Relaxed crystal structures

ZnW2O6 (P42/mnm), relaxed in r2SCAN:
{"group": "P4_2/mnm", "cell": {"a": 4.72, "c": 8.831}, "sites": [["Zn", "2a", 0, 0, 0], ["W", "4e", 0, 0, 0.351], ["O", "4f", 0.2822, 0.2822, 0], ["O", "8j", 0.2771, 0.2771, 0.3186]]}

HfW2O6 (P42/mnm), no spin, relaxed in r2SCAN:
{"group": "P4_2/mnm", "cell": {"a": 4.938, "c": 8.585}, "sites": [["Hf", "2a", 0, 0, 0], ["W", "4e", 0, 0, 0.3539], ["O", "4f", 0.2827, 0.2827, 0], ["O", "8j", 0.2902, 0.2902, 0.3244]]}

FeW2O6 (P42/mnm), relaxed in r2SCAN:
{"group": "P4_2/mnm", "cell": {"a": 4.745, "c": 8.752}, "sites": [["Fe", "2a", 0, 0, 0], ["W", "4e", 0, 0, 0.3497], ["O", "4f", 0.2813, 0.2813, 0], ["O", "8j", 0.2775, 0.2775, 0.3182]]}

Hf2GeO6 (C2/c), relaxed in r2SCAN:
{"group": "C2/c", "cell": {"a": 4.887, "b": 15.002, "c": 5.246, "beta": 88.67}, "sites": [["Ge", "4e", 0, 0.0841, 0.25], ["Hf", "4e", 0, 0.7434, 0.25], ["Hf", "4e", 0, 0.4194, 0.25], ["O", "8f", 0.2484, 0.0187, 0.4116], ["O", "8f", 0.2138, 0.157, 0.0623], ["O", "8f", 0.2044, 0.322, 0.4203]]}

HfO2 (P42/nmc), no spin, relaxed in r2SCAN:
{"group": "P4_2/nmc", "origin": 1, "cell": {"a": 3.577, "c": 5.203}, "sites": [["Hf", "2a", 0, 0, 0], ["O", "4d", 0, 0.5, 0.1962]]}
